Relaxed structures: I4/mmm K2MgH4(001) on I-4m2 KGa3(112)

5 cells of K2MgH4(001) on 1 of KGa3(112), with [120] along [11-1]; the film is strained by −1.9% and −4.2% in the plane and +1.5% along its normal. The learned potential PET-MAD placed the film on the substrate, for up to three pairs of terminations. DFT then relaxed up to 6 Å on each side of the interface, with the rest of the substrate held and the rest of the film rigid, and the same atoms of each slab alone.

The interface (54 Ga, 60 H, 48 K and 15 Mg atoms), relaxed in r2SCAN+rVV10:
177
Lattice="8.5341 0 0 0 8.7393 0 0 0 56" pbc="T T F"
Ga 2.956 5.056 6.948
K 3.104 1.651 7.477
Ga 1.631 7.281 7.518
Ga 0.594 4.917 8.033
K 5.923 4.332 8.398
Ga 3.983 7.158 8.405
Ga 5.933 8.63 8.752
Ga 8.096 7.513 8.903
K 0.111 2.156 9.74
Ga 2.682 5.317 9.708
Ga 1.935 7.783 10.19
Ga 0.244 5.705 10.504
Ga 5.174 1.273 10.65
Ga 3.613 3.447 11.165
Ga 2.808 0.905 11.644
K 5.412 6.442 11.607
Ga 6.074 2.987 12.158
K 8.119 0 12.495
Ga 8.119 4.37 12.495
Ga 1.614 3.032 12.843
Ga 4.866 0.9 13.387
K 2.297 6.554 13.422
Ga 4.153 3.47 13.811
Ga 2.481 1.338 14.298
Ga 7.459 5.708 14.446
Ga 5.787 7.84 14.932
K 7.644 2.185 15.322
Ga 5.075 5.269 15.357
Ga 8.327 7.401 15.901
Ga 1.822 0 16.249
K 1.822 4.37 16.249
Ga 3.852 7.401 16.596
Ga 7.103 5.269 17.14
K 4.534 2.185 17.176
Ga 6.391 7.84 17.565
Ga 4.719 5.708 18.051
Ga 1.163 1.338 18.199
Ga 8.025 3.47 18.686
Ga 7.312 0.9 19.111
K 1.347 6.554 19.075
Ga 2.03 3.032 19.654
K 4.059 0 20.002
Ga 4.059 4.37 20.002
Ga 6.089 3.032 20.35
Ga 0.806 0.9 20.893
K 6.771 6.554 20.929
Ga 0.094 3.47 21.318
Ga 6.956 1.338 21.805
Ga 3.4 5.708 21.953
Ga 1.728 7.84 22.439
K 3.585 2.185 22.828
Ga 1.016 5.269 22.864
Ga 4.267 7.401 23.408
K 6.305 4.325 23.759
Ga 6.341 8.723 23.774
Ga 8.333 7.322 24.104
Ga 3.025 5.214 24.611
K 0.501 2.103 24.656
Ga 2.275 7.732 25.073
Ga 0.64 5.561 25.583
Ga 5.633 1.441 25.703
Ga 3.857 3.304 26.011
K 5.857 6.446 26.529
Ga 3.279 0.78 26.57
Ga 6.679 3.026 27.39
K 0.01 8.654 27.59
Ga 0.048 4.525 27.779
Ga 1.889 2.874 27.865
Ga 5.412 0.551 28.265
K 2.758 6.28 28.397
Ga 4.519 3.289 28.538
Ga 3.175 1.272 29.245
H 3.198 0.96 30.853
K 7.691 5.48 31.222
K 6.072 2.067 31.383
H 1.816 6.473 31.395
K 0.767 0.324 31.528
K 2.522 3.829 31.458
H 5.125 4.699 31.534
K 4.432 7.325 31.488
H 0.022 2.899 31.593
H 6.901 8.152 31.596
H 4.274 2.88 33.432
H 2.624 8.219 33.438
H 5.118 0.334 33.452
H 1.776 2.027 33.478
Mg 0.025 2.941 33.508
H 0.901 4.689 33.498
Mg 5.161 4.675 33.482
H 3.446 5.559 33.514
Mg 1.747 6.438 33.456
H 0.072 7.321 33.54
Mg 6.874 8.16 33.518
H 7.717 1.177 33.578
H 6.844 3.789 33.555
H 5.995 6.434 33.557
Mg 3.449 1.181 33.732
K 0.854 0.291 35.528
K 6.052 2.074 35.517
H 0.07 2.937 35.541
K 2.581 3.857 35.505
H 5.137 4.646 35.53
K 7.723 5.555 35.475
H 1.759 6.455 35.52
K 4.316 7.248 35.516
H 6.838 8.178 35.547
H 3.456 1.178 35.63
H 0.893 0.309 38.329
H 6.013 2.057 38.329
H 2.6 3.805 38.329
H 7.72 5.553 38.329
H 4.307 7.301 38.329
K 3.453 1.183 38.359
K 0.04 2.931 38.359
K 5.16 4.679 38.359
K 1.746 6.426 38.359
K 6.867 8.174 38.359
Mg 0.893 0.31 40.354
H 5.158 0.311 40.354
H 7.72 1.185 40.353
H 1.744 2.059 40.354
Mg 6.013 2.058 40.354
H 4.307 2.933 40.353
Mg 2.599 3.806 40.354
H 6.865 3.807 40.354
H 0.893 4.681 40.353
H 3.451 5.554 40.354
Mg 7.72 5.554 40.354
H 6.014 6.429 40.353
H 0.037 7.302 40.354
Mg 4.306 7.302 40.354
H 2.6 8.177 40.353
K 3.453 1.183 42.349
K 0.039 2.931 42.349
K 5.159 4.679 42.349
K 1.746 6.427 42.349
K 6.866 8.175 42.349
H 0.892 0.309 42.38
H 6.013 2.057 42.38
H 2.599 3.805 42.38
H 7.72 5.553 42.38
H 4.306 7.301 42.38
H 3.451 1.185 45.114
H 0.037 2.933 45.114
H 5.158 4.681 45.114
H 1.744 6.429 45.114
H 6.864 8.177 45.114
K 0.888 0.313 45.163
K 6.009 2.061 45.163
K 2.595 3.808 45.163
K 7.716 5.556 45.163
K 4.302 7.304 45.163
H 5.156 0.311 47.12
Mg 3.449 1.187 47.139
H 7.72 1.185 47.124
H 1.743 2.059 47.12
Mg 0.035 2.935 47.139
H 4.306 2.933 47.124
H 6.863 3.807 47.12
H 0.892 4.68 47.124
Mg 5.156 4.683 47.139
H 3.449 5.555 47.12
Mg 1.742 6.431 47.139
H 6.013 6.428 47.124
H 0.036 7.303 47.12
H 2.599 8.176 47.124
Mg 6.863 8.179 47.139
K 0.889 0.316 49.127
H 3.447 1.191 49.137
K 6.009 2.064 49.127
H 0.033 2.939 49.137
K 2.596 3.811 49.127
H 5.154 4.687 49.137
K 7.716 5.559 49.127
H 1.74 6.435 49.137
K 4.303 7.307 49.127
H 6.861 8.182 49.137

The strained slab of I4/mmm K2MgH4(001) alone (60 H, 30 K and 15 Mg atoms), relaxed in r2SCAN+rVV10:
105
Lattice="8.5341 0 0 0 8.7393 0 0 0 30.72" pbc="T T F"
K 0.897 0.314 6.579
H 3.46 1.185 6.551
K 6.022 2.058 6.577
H 0.046 2.933 6.552
K 2.606 3.805 6.575
H 5.166 4.681 6.551
K 7.726 5.555 6.579
H 1.752 6.428 6.552
K 4.311 7.304 6.575
H 6.873 8.177 6.552
H 5.167 0.312 8.569
Mg 3.461 1.186 8.568
H 7.728 1.185 8.568
H 1.754 2.06 8.568
Mg 0.047 2.934 8.569
H 4.314 2.933 8.568
H 6.874 3.808 8.569
H 0.9 4.682 8.569
Mg 5.167 4.681 8.568
H 3.46 5.555 8.569
Mg 1.754 6.429 8.568
H 6.02 6.429 8.568
H 0.046 7.303 8.569
H 2.607 8.177 8.567
Mg 6.873 8.177 8.569
K 0.9 0.311 10.549
K 6.02 2.06 10.55
K 2.607 3.81 10.55
K 7.727 5.557 10.549
K 4.313 7.302 10.55
H 3.46 1.186 10.584
H 0.047 2.934 10.584
H 5.167 4.681 10.583
H 1.753 6.43 10.583
H 6.873 8.177 10.584
H 0.903 0.312 13.33
H 6.023 2.06 13.33
H 2.61 3.808 13.33
H 7.73 5.556 13.33
H 4.316 7.304 13.33
K 3.463 1.185 13.36
K 0.05 2.933 13.36
K 5.17 4.681 13.36
K 1.756 6.429 13.36
K 6.877 8.177 13.36
Mg 0.902 0.313 15.355
H 5.168 0.313 15.355
H 7.73 1.188 15.354
H 1.754 2.061 15.355
Mg 6.023 2.061 15.355
H 4.317 2.935 15.354
Mg 2.609 3.808 15.355
H 6.875 3.809 15.355
H 0.903 4.683 15.354
H 3.461 5.557 15.355
Mg 7.73 5.556 15.355
H 6.023 6.431 15.354
H 0.047 7.305 15.355
Mg 4.316 7.304 15.355
H 2.61 8.179 15.354
K 3.462 1.186 17.349
K 0.049 2.934 17.349
K 5.169 4.682 17.349
K 1.756 6.43 17.349
K 6.876 8.178 17.349
H 0.902 0.312 17.38
H 6.023 2.06 17.38
H 2.609 3.808 17.38
H 7.73 5.556 17.38
H 4.316 7.303 17.38
H 3.461 1.188 20.115
H 0.047 2.936 20.115
H 5.168 4.684 20.115
H 1.754 6.432 20.115
H 6.874 8.18 20.115
K 0.898 0.315 20.163
K 6.019 2.063 20.163
K 2.605 3.811 20.163
K 7.726 5.559 20.163
K 4.312 7.307 20.163
H 5.166 0.314 22.121
Mg 3.459 1.19 22.14
H 7.729 1.187 22.125
H 1.752 2.062 22.121
Mg 0.045 2.938 22.14
H 4.316 2.935 22.125
H 6.873 3.81 22.121
H 0.902 4.683 22.125
Mg 5.165 4.686 22.14
H 3.459 5.558 22.121
Mg 1.752 6.433 22.14
H 6.022 6.431 22.125
H 0.046 7.305 22.121
H 2.609 8.179 22.125
Mg 6.872 8.181 22.14
K 0.899 0.318 24.127
H 3.457 1.194 24.138
K 6.019 2.066 24.127
H 0.043 2.942 24.138
K 2.606 3.814 24.127
H 5.164 4.689 24.138
K 7.726 5.562 24.127
H 1.75 6.437 24.138
K 4.312 7.31 24.127
H 6.87 8.185 24.138
